Relaxed structures: Pnma BiCuS2(001) on Pnma GeSe(100)

3 cells of BiCuS2(001) on 4 of GeSe(100), with [010] along [010]; the film is strained by −1.4% and −2.7% in the plane and +2.4% along its normal. The learned potential PET-MAD placed the film on the substrate, for up to three pairs of terminations. DFT then relaxed up to 6 Å on each side of the interface, with the rest of the substrate held and the rest of the film rigid, and the same atoms of each slab alone.

The interface (24 Bi, 24 Cu, 40 Ge, 48 S and 40 Se atoms), relaxed in r2SCAN+rVV10:
176
Lattice="3.7854 0 0 0 18.2844 0 0 0 69.12" pbc="T T F"
Ge 2.833 2.819 7.09
Ge 2.833 7.391 7.09
Ge 2.833 11.962 7.09
Ge 2.833 16.533 7.09
Se 0.943 4.536 7.302
Se 0.943 9.107 7.302
Se 0.943 13.678 7.302
Se 0.943 18.25 7.302
Se 2.837 2.262 9.563
Se 2.837 6.833 9.563
Se 2.837 11.404 9.563
Se 2.837 15.975 9.563
Ge 0.944 0.552 9.779
Ge 0.944 5.123 9.779
Ge 0.944 9.694 9.779
Ge 0.944 14.265 9.779
Ge 2.839 4.04 12.607
Ge 2.839 8.611 12.607
Ge 2.839 13.182 12.607
Ge 2.839 17.753 12.607
Se 0.946 2.337 12.874
Se 0.946 6.908 12.874
Se 0.946 11.479 12.874
Se 0.946 16.05 12.874
Se 2.839 0.052 15.103
Se 2.839 4.623 15.103
Se 2.839 9.194 15.103
Se 2.839 13.765 15.103
Ge 0.946 1.754 15.371
Ge 0.946 6.325 15.371
Ge 0.946 10.896 15.371
Ge 0.946 15.467 15.371
Ge 2.839 2.817 18.059
Ge 2.839 7.388 18.059
Ge 2.839 11.959 18.059
Ge 2.839 16.53 18.059
Se 0.946 4.519 18.326
Se 0.946 9.091 18.326
Se 0.946 13.662 18.326
Se 0.946 18.233 18.326
Se 2.839 2.234 20.555
Se 2.839 6.805 20.555
Se 2.839 11.376 20.555
Se 2.839 15.947 20.555
Ge 0.946 0.531 20.823
Ge 0.946 5.103 20.823
Ge 0.946 9.674 20.823
Ge 0.946 14.245 20.823
Ge 2.839 4.04 23.511
Ge 2.839 8.611 23.511
Ge 2.839 13.182 23.511
Ge 2.839 17.753 23.511
Se 0.946 2.337 23.779
Se 0.946 6.908 23.779
Se 0.946 11.479 23.779
Se 0.946 16.05 23.779
Se 2.839 0.052 26.007
Se 2.839 4.623 26.007
Se 2.839 9.194 26.007
Se 2.839 13.765 26.007
Ge 0.946 1.754 26.275
Ge 0.946 6.325 26.275
Ge 0.946 10.896 26.275
Ge 0.946 15.467 26.275
Ge 2.849 2.869 28.966
Se 0.956 4.585 29.028
Ge 2.85 7.439 29.009
Se 0.957 9.141 29.207
Ge 2.851 11.967 29.221
Ge 2.851 16.533 29.404
Se 0.959 13.651 29.669
Se 0.958 18.239 29.739
Ge 0.957 5.127 31.526
Se 2.85 6.856 31.515
Se 2.85 2.591 31.573
Se 2.851 11.241 31.62
Ge 0.958 9.516 31.764
Se 2.852 15.883 31.865
Ge 0.957 0.999 32.072
Ge 0.959 14.211 32.155
S 0.96 4.597 34.401
S 0.961 10.867 34.44
Cu 0.96 13.159 34.406
Cu 0.96 0.646 34.495
S 0.961 16.685 34.528
Cu 0.963 6.751 34.925
S 2.853 1.468 35.511
S 2.855 7.715 35.527
S 2.853 13.728 35.602
Bi 2.852 3.969 36.127
Bi 2.854 10.223 36.137
Bi 2.854 16.217 36.249
Bi 0.959 0.701 38.03
Bi 0.959 6.822 38.047
Bi 0.959 12.896 38.032
S 0.962 3.206 38.517
S 0.962 9.319 38.523
S 0.962 15.378 38.581
Cu 2.856 3.916 39.618
Cu 2.856 10.011 39.618
Cu 2.856 16.105 39.618
S 2.852 0.084 39.784
S 2.852 6.179 39.784
S 2.852 12.274 39.784
S 2.853 3.133 41.763
S 2.853 9.228 41.763
S 2.853 15.323 41.763
Cu 2.853 0.868 41.923
Cu 2.853 6.962 41.923
Cu 2.853 13.057 41.923
S 0.96 0.161 43.033
S 0.96 6.256 43.033
S 0.96 12.351 43.033
Bi 0.963 3.728 43.519
Bi 0.963 9.823 43.519
Bi 0.963 15.918 43.519
Bi 2.858 0.958 45.397
Bi 2.858 7.053 45.397
Bi 2.858 13.148 45.397
S 2.852 4.525 45.88
S 2.852 10.62 45.88
S 2.852 16.715 45.88
Cu 0.96 3.812 46.989
Cu 0.96 9.907 46.989
Cu 0.96 16.002 46.989
S 0.964 1.55 47.154
S 0.964 7.645 47.154
S 0.964 13.74 47.154
S 0.962 4.597 49.127
S 0.962 10.692 49.127
S 0.962 16.787 49.127
Cu 0.962 0.767 49.294
Cu 0.962 6.862 49.294
Cu 0.962 12.957 49.294
S 2.855 1.474 50.402
S 2.855 7.569 50.402
S 2.855 13.664 50.402
Bi 2.852 4.003 50.884
Bi 2.852 10.098 50.884
Bi 2.852 16.193 50.884
Bi 0.957 0.675 52.757
Bi 0.957 6.77 52.757
Bi 0.957 12.865 52.757
S 0.963 3.203 53.245
S 0.963 9.298 53.245
S 0.963 15.393 53.245
Cu 2.856 3.916 54.351
Cu 2.856 10.011 54.351
Cu 2.856 16.105 54.351
S 2.852 0.084 54.516
S 2.852 6.179 54.516
S 2.852 12.274 54.516
S 2.853 3.133 56.495
S 2.853 9.228 56.495
S 2.853 15.323 56.495
Cu 2.853 0.868 56.656
Cu 2.853 6.962 56.656
Cu 2.853 13.057 56.656
S 0.96 0.19 57.781
S 0.96 6.284 57.781
S 0.96 12.379 57.781
Bi 0.958 3.762 58.215
Bi 0.958 9.857 58.215
Bi 0.958 15.952 58.215
Bi 2.858 0.934 60.28
Bi 2.858 7.029 60.28
Bi 2.858 13.123 60.28
S 2.855 4.498 60.72
S 2.855 10.592 60.72
S 2.855 16.687 60.72
Cu 0.963 3.511 61.318
Cu 0.963 9.606 61.318
Cu 0.963 15.701 61.318
S 0.964 1.43 62.041
S 0.964 7.524 62.041
S 0.964 13.619 62.041

The strained slab of Pnma BiCuS2(001) alone (24 Bi, 24 Cu and 48 S atoms), relaxed in r2SCAN+rVV10:
96
Lattice="3.7854 0 0 0 18.2844 0 0 0 40.96" pbc="T T F"
S 0.963 4.501 6.586
S 0.964 10.596 6.586
S 0.964 16.691 6.587
Cu 0.963 0.506 7.276
Cu 0.964 6.601 7.276
Cu 0.965 12.696 7.275
S 2.856 1.47 7.883
S 2.857 7.565 7.883
S 2.857 13.66 7.883
Bi 2.856 4.006 8.341
Bi 2.857 10.101 8.341
Bi 2.857 16.196 8.341
Bi 0.961 0.727 10.403
Bi 0.961 6.823 10.404
Bi 0.961 12.917 10.403
S 0.964 3.245 10.817
S 0.964 9.34 10.816
S 0.964 15.434 10.816
Cu 2.858 3.924 11.957
Cu 2.858 10.019 11.957
Cu 2.858 16.114 11.957
S 2.854 0.092 12.122
S 2.854 6.187 12.122
S 2.854 12.282 12.122
S 2.855 3.142 14.101
S 2.855 9.236 14.101
S 2.855 15.331 14.101
Cu 2.855 0.876 14.261
Cu 2.855 6.971 14.261
Cu 2.855 13.066 14.261
S 0.962 0.17 15.371
S 0.962 6.265 15.371
S 0.962 12.36 15.371
Bi 0.965 3.737 15.858
Bi 0.965 9.832 15.858
Bi 0.965 15.927 15.858
Bi 2.86 0.967 17.735
Bi 2.86 7.061 17.735
Bi 2.86 13.156 17.735
S 2.854 4.534 18.218
S 2.854 10.629 18.218
S 2.854 16.723 18.218
Cu 0.962 3.821 19.327
Cu 0.962 9.916 19.327
Cu 0.962 16.011 19.327
S 0.966 1.559 19.493
S 0.966 7.654 19.493
S 0.966 13.749 19.493
S 0.964 4.606 21.466
S 0.964 10.7 21.466
S 0.964 16.795 21.466
Cu 0.964 0.776 21.632
Cu 0.964 6.87 21.632
Cu 0.964 12.965 21.632
S 2.857 1.483 22.741
S 2.857 7.578 22.741
S 2.857 13.672 22.741
Bi 2.854 4.012 23.222
Bi 2.854 10.107 23.222
Bi 2.854 16.201 23.222
Bi 0.959 0.684 25.095
Bi 0.959 6.779 25.095
Bi 0.959 12.874 25.095
S 0.965 3.212 25.583
S 0.965 9.307 25.583
S 0.965 15.401 25.583
Cu 2.858 3.924 26.689
Cu 2.858 10.019 26.689
Cu 2.858 16.114 26.689
S 2.854 0.092 26.855
S 2.854 6.187 26.855
S 2.854 12.282 26.855
S 2.855 3.142 28.834
S 2.855 9.236 28.834
S 2.855 15.331 28.834
Cu 2.855 0.876 28.994
Cu 2.855 6.971 28.994
Cu 2.855 13.066 28.994
S 0.962 0.198 30.12
S 0.962 6.293 30.12
S 0.962 12.388 30.12
Bi 0.96 3.771 30.553
Bi 0.96 9.866 30.553
Bi 0.96 15.96 30.553
Bi 2.86 0.942 32.618
Bi 2.86 7.037 32.618
Bi 2.86 13.132 32.618
S 2.857 4.506 33.059
S 2.857 10.601 33.059
S 2.857 16.696 33.059
Cu 0.965 3.52 33.657
Cu 0.965 9.615 33.657
Cu 0.965 15.71 33.657
S 0.966 1.438 34.379
S 0.966 7.533 34.379
S 0.966 13.628 34.379
